Relaxed structures from a DFT study of these cases:
- interstitial P in Al3Sc (Pm-3m)
- off-center P on Sc's site in Al3Sc (Pm-3m)
- P on Al's site in Al3Sc (Pm-3m)

They can include metastable forms and reference structures, such as a clean host or a free molecule. Learned potentials proposed many of the starting structures, and made any amorphous part.

A periodic cell (Al162PSc54), relaxed in r2SCAN:
217
Lattice="12.2612 0 12.2612 0 12.2612 12.2612 -12.2612 0 12.2612" pbc="T T T"
Al -0.076 1.884 2.044
Sc -4.082 0.001 4.09
Al -2.024 2.046 4.095
Al 2.044 1.884 4.163
Al -6.125 0.009 6.136
Al -4.079 2.046 6.13
Al -0.007 2.046 6.111
Al -2.017 4.082 6.104
Al 2.044 4.064 6.138
Sc -8.171 0.001 8.18
Sc -4.087 0.007 8.174
Sc -0.003 0.001 8.169
Sc 4.09 0.001 8.169
Al -6.131 2.046 8.182
Al -2.043 2.046 8.166
Al 2.044 2.039 8.161
Sc -4.087 4.086 8.174
Sc 0 4.08 8.173
Sc 4.088 4.08 8.173
Al -2.046 6.123 8.175
Sc -0.005 8.175 8.18
Al -2.049 0.009 10.212
Al 2.044 0.005 10.215
Al 6.136 0.009 10.212
Al -8.167 2.046 10.238
Al -4.095 2.046 10.218
Al -0.001 2.045 10.213
Al 4.088 2.045 10.213
Al -6.157 4.082 10.244
Al -2.046 4.081 10.215
Al 2.044 4.086 10.212
Al 6.133 4.081 10.215
Al -4.086 6.123 10.215
Al -0.001 6.123 10.214
Al 4.088 6.123 10.214
Al -2.046 8.168 10.215
Al 2.044 8.16 10.217
Al -0.006 10.198 10.211
Al -10.218 1.884 12.185
Sc -0.014 12.207 12.247
Sc -4.093 0.001 12.258
Sc -0.006 0.015 12.255
Sc 4.093 0.015 12.255
Sc 8.18 0.001 12.258
Al -6.151 2.046 12.254
Al -2.048 2.045 12.26
Al 2.044 2.048 12.259
Al 6.135 2.045 12.26
Sc -4.088 4.08 12.261
Sc -0.003 4.084 12.258
Sc 4.09 4.084 12.258
Sc 8.175 4.08 12.261
Al -2.047 6.123 12.26
Al 2.044 6.12 12.26
Al 6.134 6.123 12.26
Sc -4.081 8.175 12.256
Sc -0.005 8.156 12.256
Sc 4.092 8.156 12.256
Al -2.05 10.198 12.255
Al 2.044 10.18 12.265
Al -2.047 0.005 14.305
Al 2.044 0.021 14.305
Al 6.134 0.005 14.305
Al -8.098 1.884 14.305
Al -4.1 2.039 14.305
Al -0.002 2.048 14.305
Al 4.089 2.048 14.305
Al 8.187 2.039 14.305
P -10.218 3.169 14.305
Al -6.123 4.064 14.305
Al -2.049 4.086 14.305
Al 2.044 4.084 14.305
Al 6.136 4.086 14.305
Al 10.21 4.064 14.305
Al -4.107 6.131 14.305
Al -0.001 6.12 14.305
Al 4.088 6.12 14.305
Al -7.854 6.251 14.305
Al 2.044 8.148 14.305
Al -2.044 8.16 14.305
Al 6.131 8.16 14.305
Al -4.072 10.222 14.305
Al 0.004 10.18 14.305
Al 4.083 10.18 14.305
Al -2.063 12.212 14.305
Al 2.044 12.202 14.305
Sc -8.3 4.11 16.223
Al -2.048 2.045 16.35
Al 6.135 2.045 16.35
Sc -4.088 4.08 16.349
Sc 8.175 4.08 16.349
Al -2.047 6.123 16.349
Al 2.044 6.12 16.349
Al 6.134 6.123 16.349
Al 2.044 10.18 16.344
Sc -4.093 0.001 16.352
Sc -0.006 0.015 16.355
Sc 4.093 0.015 16.355
Al -6.151 2.046 16.356
Al 2.044 2.048 16.35
Sc -0.003 4.084 16.351
Sc 4.09 4.084 16.351
Al -6.116 6.132 16.385
Al 10.203 6.132 16.385
Sc -4.081 8.175 16.354
Sc -0.005 8.156 16.353
Sc 4.092 8.156 16.353
Sc 8.168 8.175 16.354
Al -6.123 10.235 16.36
Al -2.05 10.198 16.355
Al 6.137 10.198 16.355
Sc -0.014 12.207 16.362
Sc 4.101 12.207 16.362
Al -10.218 6.251 16.668
Al -2.049 0.009 18.397
Al 2.044 0.005 18.395
Al -8.167 2.046 18.372
Al -4.095 2.046 18.392
Al -0.001 2.045 18.396
Al 4.088 2.045 18.396
Al -6.157 4.082 18.366
Al -2.046 4.081 18.395
Al 2.044 4.086 18.397
Al 6.133 4.081 18.395
Al -8.138 6.132 18.407
Al -4.086 6.123 18.394
Al -0.001 6.123 18.395
Al 4.088 6.123 18.395
Al 8.173 6.123 18.394
Al 12.225 6.132 18.407
Al -6.126 8.18 18.396
Al -2.046 8.168 18.394
Al 2.044 8.16 18.393
Al 6.133 8.168 18.394
Al 10.213 8.18 18.396
Al -8.162 10.235 18.399
Al -4.085 10.219 18.397
Al -0.006 10.198 18.398
Al 4.093 10.198 18.398
Al 8.172 10.219 18.397
Al 2.044 12.212 18.411
Al -2.048 12.258 18.396
Al 6.135 12.258 18.396
Sc -4.087 0.007 20.435
Sc -0.003 0.001 20.441
Al -6.131 2.046 20.427
Al -2.043 2.046 20.443
Al 2.044 2.039 20.448
Sc -4.087 4.086 20.435
Sc 0 4.08 20.436
Sc 4.088 4.08 20.436
Al -10.218 6.131 20.415
Al -6.128 6.123 20.436
Al -2.046 6.123 20.434
Al 6.133 6.123 20.434
Sc -8.169 8.175 20.441
Sc -4.087 8.165 20.435
Sc -0.005 8.175 20.43
Sc 4.093 8.175 20.43
Sc 8.174 8.165 20.435
Al -6.126 10.219 20.438
Al -2.048 10.219 20.433
Al 2.044 10.222 20.421
Al 6.135 10.219 20.433
Al 10.213 10.219 20.438
Al 2.044 6.131 20.455
Al -10.218 10.222 20.45
Al 2.044 8.257 22.435
Al -4.079 2.046 22.479
Al -0.007 2.046 22.499
Al -2.017 4.082 22.505
Al 2.044 4.064 22.471
Al -4.088 6.123 22.476
Al -0.036 6.132 22.464
Al 4.123 6.132 22.464
Al -6.128 8.168 22.476
Al -2.048 8.18 22.474
Al 6.135 8.18 22.474
Al -8.168 10.198 22.473
Al -4.089 10.219 22.474
Al -0.012 10.235 22.471
Al 4.099 10.235 22.471
Al 8.176 10.219 22.474
Al -10.218 12.212 22.46
Al -6.126 12.258 22.475
Al 10.213 12.258 22.475
Al 2.044 6.251 24.202
Al -2.024 2.046 24.515
Al -2.058 6.132 24.486
Al 6.145 6.132 24.486
Sc -4.093 8.175 24.517
Sc -0.014 8.221 24.508
Sc 4.101 8.221 24.508
Al -6.124 10.198 24.516
Al -2.051 10.235 24.51
Al 6.138 10.235 24.51
Al 2.044 10.254 24.525
Sc -8.16 12.207 24.509
Sc 0.125 4.11 24.648
Sc 3.962 4.11 24.648
Al 2.044 5.42 26.566
Al -4.067 6.131 26.566
Al -0.32 6.251 26.566
Al -2.087 8.257 26.566
Al 2.044 8.265 26.566
Al 6.174 8.257 26.566
Al -4.102 10.222 26.566
Al 0.002 10.254 26.566
Al 4.085 10.254 26.566
Al -6.111 12.212 26.566
Sc 0.125 4.11 28.484
Sc -0.014 8.221 28.624
Sc 4.101 8.221 28.624
Al -2.051 10.235 28.622
Al 2.044 10.254 28.607
Al 2.044 8.257 30.697
Al -0.012 10.235 30.661

A periodic cell (Al162PSc53), relaxed in r2SCAN:
216
Lattice="12.2612 0 12.2612 0 12.2612 12.2612 -12.2612 0 12.2612" pbc="T T T"
Al 0 2.039 2.171
Al -2.057 2.031 4.086
Al 2.057 2.031 4.086
Al -2.051 -0.001 6.135
Al 2.051 -0.001 6.135
Al -4.091 2.042 6.136
Al 0 2.048 6.128
Al 4.091 2.042 6.136
Al -2.047 4.089 6.134
Al 2.047 4.089 6.134
Sc 0 0.001 8.169
Al -6.125 2.042 8.17
Al -2.045 2.045 8.177
Al 2.045 2.045 8.177
Al 6.125 2.042 8.17
Sc -4.087 4.09 8.175
Sc 0 4.088 8.172
Sc 4.087 4.09 8.175
Al -2.042 6.134 8.177
Al 2.042 6.134 8.177
Al -6.126 -0.001 10.21
Al -2.043 0.001 10.218
Al 2.043 0.001 10.218
Al 6.126 -0.001 10.21
Al -8.175 2.031 10.204
Al -4.084 2.045 10.216
Al 0 2.046 10.217
Al 4.084 2.045 10.216
Al 8.175 2.031 10.204
Al -6.127 4.089 10.215
Al -2.043 4.09 10.218
Al 2.043 4.09 10.218
Al 6.127 4.089 10.215
Al -4.084 6.134 10.219
Al 0 6.141 10.218
Al 4.084 6.134 10.219
Al -2.034 8.192 10.227
Al 2.034 8.192 10.227
Sc -4.092 0.001 12.261
Sc 0 0.002 12.261
Sc 4.092 0.001 12.261
Al -10.09 2.039 12.261
Al -6.133 2.048 12.261
Al -2.044 2.046 12.261
Al 2.044 2.046 12.261
Al 6.133 2.048 12.261
Al 10.09 2.039 12.261
Sc -4.089 4.088 12.261
Sc 0 4.095 12.261
Sc 4.089 4.088 12.261
Al -2.043 6.141 12.261
Al 2.043 6.141 12.261
Sc 0 8.183 12.261
Al -6.126 -0.001 14.312
Al -2.043 0.001 14.304
Al 2.043 0.001 14.304
Al 6.126 -0.001 14.312
Al -8.175 2.031 14.318
Al -4.084 2.045 14.307
Al 0 2.046 14.305
Al 4.084 2.045 14.307
Al 8.175 2.031 14.318
Al -10.21 4.089 14.313
Al -6.127 4.089 14.308
Al -2.043 4.09 14.305
Al 2.043 4.09 14.305
Al 6.127 4.089 14.308
Al 10.21 4.089 14.313
Al -8.174 6.131 14.306
Al -4.084 6.134 14.303
Al 0 6.141 14.305
Al 4.084 6.134 14.303
Al 8.174 6.131 14.306
Al -6.13 8.175 14.305
Al -2.034 8.192 14.296
Al 2.034 8.192 14.296
Al 6.13 8.175 14.305
Al 0 10.285 14.261
Al -2.02 12.239 14.281
Al 2.02 12.239 14.281
Al -2.045 2.045 16.345
Al 2.045 2.045 16.345
Sc -8.174 4.08 16.349
Sc -4.087 4.09 16.348
Sc 4.087 4.09 16.348
Sc 8.174 4.08 16.349
Al -10.217 6.131 16.348
Al -6.129 6.131 16.346
Al -2.042 6.134 16.345
Al 2.042 6.134 16.345
Al 6.129 6.131 16.346
Al 10.217 6.131 16.348
Sc -8.175 8.17 16.347
Sc -4.082 8.176 16.343
Sc 0 8.181 16.347
Sc 4.082 8.176 16.343
Sc 8.175 8.17 16.347
Al -6.133 10.211 16.348
Al -2.045 10.223 16.349
Al 2.045 10.223 16.349
Al 6.133 10.211 16.348
Sc 0 0.001 16.353
Al -6.125 2.042 16.352
Al 6.125 2.042 16.352
Sc 0 4.088 16.35
Sc 0 12.247 16.386
Sc -4.102 12.254 16.364
Sc 4.102 12.254 16.364
Al -2.051 -0.001 18.388
Al 2.051 -0.001 18.388
Al -4.091 2.042 18.386
Al 0 2.048 18.394
Al 4.091 2.042 18.386
Al -6.131 4.086 18.392
Al -2.047 4.089 18.389
Al 2.047 4.089 18.389
Al 6.131 4.086 18.392
Al -8.176 6.131 18.394
Al -4.085 6.131 18.39
Al 0 6.138 18.387
Al 4.085 6.131 18.39
Al 8.176 6.131 18.394
Al -10.218 8.175 18.393
Al -6.131 8.171 18.392
Al -2.043 8.175 18.391
Al 2.043 8.175 18.391
Al 6.131 8.171 18.392
Al 10.218 8.175 18.393
Al -8.174 10.211 18.389
Al -4.087 10.211 18.394
Al 0 10.211 18.397
Al 4.087 10.211 18.394
Al 8.174 10.211 18.389
Al -6.131 12.252 18.392
Al 6.131 12.252 18.392
Al -2.057 2.031 20.436
Al 2.057 2.031 20.436
Sc -4.088 4.08 20.435
Sc 0 4.101 20.428
Sc 4.088 4.08 20.435
Al -6.133 6.131 20.438
Al -2.044 6.131 20.435
Al 2.044 6.131 20.435
Al 6.133 6.131 20.438
Sc -8.179 8.176 20.441
Sc -4.086 8.17 20.437
Sc 0 8.172 20.437
Sc 4.086 8.17 20.437
Sc 8.179 8.176 20.441
Al -6.128 10.211 20.435
Al -2.043 10.215 20.438
Al 2.043 10.215 20.438
Al 6.128 10.211 20.435
Sc -8.159 12.254 20.42
Sc -4.086 12.258 20.436
Sc 4.086 12.258 20.436
Sc 8.159 12.254 20.42
Al 0 2.039 22.351
Al -2.052 4.089 22.471
Al 2.052 4.089 22.471
Al -4.087 6.131 22.478
Al 0 6.127 22.485
Al 4.087 6.131 22.478
Al -6.131 8.175 22.479
Al -2.042 8.17 22.481
Al 2.042 8.17 22.481
Al 6.131 8.175 22.479
Al -8.174 10.223 22.477
Al -4.084 10.215 22.479
Al 0 10.219 22.48
Al 4.084 10.215 22.479
Al 8.174 10.223 22.477
Al -10.241 12.239 22.503
Al 10.241 12.239 22.503
P 0 1.066 24.522
Sc 0 4.048 24.522
Sc -4.095 4.101 24.522
Sc 4.095 4.101 24.522
Al -6.136 6.138 24.522
Al -2.037 6.127 24.522
Al 2.037 6.127 24.522
Al 6.136 6.138 24.522
Sc -8.175 8.181 24.522
Sc -4.085 8.172 24.522
Sc 0 8.173 24.522
Sc 4.085 8.172 24.522
Sc 8.175 8.181 24.522
Al -6.126 10.211 24.522
Al -2.043 10.219 24.522
Al 2.043 10.219 24.522
Al 6.126 10.211 24.522
Al -10.261 10.285 24.522
Al 10.261 10.285 24.522
Sc -8.136 12.247 24.522
Sc 8.136 12.247 24.522
Al 0 6.127 26.56
Al -2.042 8.17 26.564
Al 2.042 8.17 26.564
Al -8.174 10.223 26.567
Al -4.084 10.215 26.566
Al 0 10.219 26.565
Al 4.084 10.215 26.566
Al 8.174 10.223 26.567
Sc 0 4.101 28.617
Sc 0 8.172 28.608
Al -2.043 10.215 28.606
Al 2.043 10.215 28.606
Sc -4.086 12.258 28.609
Sc 4.086 12.258 28.609
Al 0 10.211 30.648
Al 0 6.138 30.658
Sc 0 8.181 32.698
Al -2.045 10.223 32.696
Al 2.045 10.223 32.696
Sc 0 12.247 32.659
Al 0 10.285 34.784

A periodic cell (Al161PSc54), relaxed in r2SCAN:
216
Lattice="12.2612 0 12.2612 0 12.2612 12.2612 -12.2612 0 12.2612" pbc="T T T"
Sc 0 0.087 0.087
P 0 2.044 2.044
Sc 0 0.087 4
Sc 0 4 4
Al -2.039 -0.001 6.119
Al 2.039 -0.001 6.119
Al 0 2.044 6.113
Al 0 6.111 6.111
Sc -8.175 0 8.175
Sc -4.087 0 8.173
Sc 0 0.003 8.167
Sc 4.087 0 8.173
Sc 8.175 0 8.175
Al -6.131 2.044 8.174
Al -2.043 2.044 8.163
Al 2.043 2.044 8.163
Al 6.131 2.044 8.174
Sc -4.087 4.087 8.173
Sc 0 4.084 8.167
Sc 4.087 4.087 8.173
Al -2.04 6.128 8.167
Al 2.04 6.128 8.167
Sc 0 8.174 8.174
Al -10.223 -0.001 10.229
Al -2.043 -0.001 10.215
Al 2.043 -0.001 10.215
Al 10.223 -0.001 10.229
Al -8.168 2.044 10.215
Al -4.084 2.044 10.216
Al 0 2.044 10.212
Al 4.084 2.044 10.216
Al 8.168 2.044 10.215
Al -6.128 4.088 10.216
Al -2.043 4.088 10.215
Al 2.043 4.088 10.215
Al 6.128 4.088 10.216
Al -4.085 6.132 10.216
Al 0 6.133 10.215
Al 4.085 6.132 10.216
Al -2.04 8.181 10.22
Al 2.04 8.181 10.22
Al 0 10.237 10.237
Al -10.158 2.044 12.241
Al 10.158 2.044 12.241
Sc -8.165 -0.001 12.26
Sc 8.164 -0.001 12.26
Al -6.123 2.044 12.26
Al -2.042 2.044 12.26
Al 2.042 2.044 12.26
Al 6.123 2.044 12.26
Sc -8.165 4.088 12.26
Sc -4.085 4.088 12.26
Sc 0 4.089 12.26
Sc 4.085 4.088 12.26
Sc 8.164 4.088 12.26
Al -6.129 6.132 12.26
Al -2.043 6.133 12.261
Al 2.043 6.133 12.261
Al 6.128 6.132 12.26
Sc -4.087 8.175 12.261
Sc 0 8.181 12.264
Sc 4.087 8.175 12.261
Al -6.123 -0.001 14.305
Al -2.042 -0.001 14.305
Al 2.042 -0.001 14.305
Al 6.123 -0.001 14.305
Al -8.16 2.044 14.305
Al -4.081 2.044 14.305
Al 0 2.044 14.305
Al 4.081 2.044 14.305
Al 8.16 2.044 14.305
Al -10.158 4.107 14.305
Al -6.123 4.088 14.305
Al -2.042 4.088 14.305
Al 2.042 4.088 14.305
Al 6.123 4.088 14.305
Al 10.158 4.107 14.305
Al -8.168 6.133 14.305
Al -4.084 6.132 14.305
Al 0 6.136 14.305
Al 4.084 6.132 14.305
Al 8.168 6.133 14.305
Al -6.131 8.174 14.305
Al -2.043 8.185 14.305
Al 2.043 8.185 14.305
Al 6.131 8.174 14.305
Al 0 10.235 14.305
Sc -8.165 -0.001 16.349
Sc 8.165 -0.001 16.349
Al -6.123 2.044 16.349
Al -2.042 2.044 16.349
Al 2.042 2.044 16.349
Al 6.123 2.044 16.349
Sc -8.165 4.088 16.349
Sc -4.085 4.088 16.35
Sc 0 4.089 16.35
Sc 4.085 4.088 16.35
Sc 8.164 4.088 16.349
Al -10.223 6.119 16.349
Al -6.129 6.132 16.35
Al -2.043 6.133 16.349
Al 2.043 6.133 16.349
Al 6.128 6.132 16.35
Al 10.223 6.119 16.349
Sc -8.175 8.173 16.349
Sc -4.087 8.175 16.349
Sc 0 8.181 16.345
Sc 4.087 8.175 16.349
Sc 8.175 8.173 16.349
Al -6.133 10.216 16.35
Al -2.039 10.229 16.349
Al 2.039 10.229 16.349
Al 6.133 10.216 16.35
Al -10.158 2.044 16.368
Al 10.158 2.044 16.368
Al -2.043 -0.001 18.394
Al 2.043 -0.001 18.394
Al -8.168 2.044 18.395
Al -4.084 2.044 18.393
Al 0 2.044 18.397
Al 4.084 2.044 18.393
Al 8.168 2.044 18.395
Al -10.223 4.088 18.381
Al -6.129 4.088 18.393
Al -2.043 4.088 18.394
Al 2.043 4.088 18.394
Al 6.128 4.088 18.393
Al 10.223 4.088 18.381
Al -8.176 6.13 18.391
Al -4.085 6.132 18.393
Al 0 6.133 18.394
Al 4.085 6.132 18.393
Al 8.176 6.13 18.391
Al -10.221 8.167 18.389
Al -6.131 8.174 18.393
Al -2.04 8.181 18.389
Al 2.04 8.181 18.389
Al 6.131 8.174 18.393
Al 10.221 8.167 18.389
Al -8.176 10.216 18.393
Al -4.085 10.219 18.391
Al 0 10.237 18.372
Al 4.085 10.219 18.391
Al 8.176 10.216 18.393
Al -6.133 12.26 18.393
Al 6.133 12.26 18.393
Sc 0 0.003 20.442
Al -2.043 2.044 20.446
Al 2.043 2.044 20.446
Sc -4.087 4.087 20.436
Sc 0 4.084 20.442
Sc 4.087 4.087 20.436
Al -6.131 6.132 20.435
Al -2.04 6.128 20.442
Al 2.04 6.128 20.442
Al 6.131 6.132 20.435
Sc -8.18 8.174 20.435
Sc -4.081 8.174 20.435
Sc 0 8.174 20.435
Sc 4.081 8.174 20.435
Sc 8.18 8.174 20.435
Al -10.221 10.22 20.442
Al -6.131 10.216 20.435
Al -2.04 10.22 20.429
Al 2.04 10.22 20.429
Al 6.131 10.216 20.435
Al 10.221 10.22 20.442
Al 0 2.044 22.496
Al -2.039 4.088 22.49
Al 2.039 4.088 22.49
Al -4.085 6.13 22.48
Al 0 6.111 22.498
Al 4.085 6.13 22.48
Al -6.131 8.174 22.478
Al -2.04 8.167 22.481
Al 2.04 8.167 22.481
Al 6.131 8.174 22.478
Al -8.176 10.219 22.48
Al -4.085 10.216 22.478
Al 0 10.215 22.476
Al 4.085 10.216 22.478
Al 8.176 10.219 22.48
Al -6.129 12.26 22.477
Al 6.128 12.26 22.477
Al -2.039 6.119 24.522
Al 2.039 6.119 24.522
Sc -4.087 8.173 24.522
Sc 0 8.167 24.525
Sc 4.087 8.173 24.522
Al -10.223 10.229 24.522
Al -6.129 10.216 24.521
Al -2.043 10.215 24.522
Al 2.043 10.215 24.522
Al 6.128 10.216 24.521
Al 10.223 10.229 24.522
Sc -4.085 12.26 24.521
Sc 0 12.26 24.521
Sc 4.085 12.26 24.521
Sc 0 4 24.609
Al 0 6.113 26.566
Al -2.043 8.163 26.566
Al 2.043 8.163 26.566
Al -8.168 10.215 26.566
Al -4.084 10.216 26.566
Al 0 10.212 26.566
Al 4.084 10.216 26.566
Al 8.168 10.215 26.566
Al -10.158 12.241 26.566
Al 10.158 12.241 26.566
Sc 0 8.167 28.607
Al -2.043 10.215 28.61
Al 2.043 10.215 28.61
Sc -4.085 12.26 28.611
Sc 0 12.26 28.611
Sc 4.085 12.26 28.611
Al 0 10.215 30.656
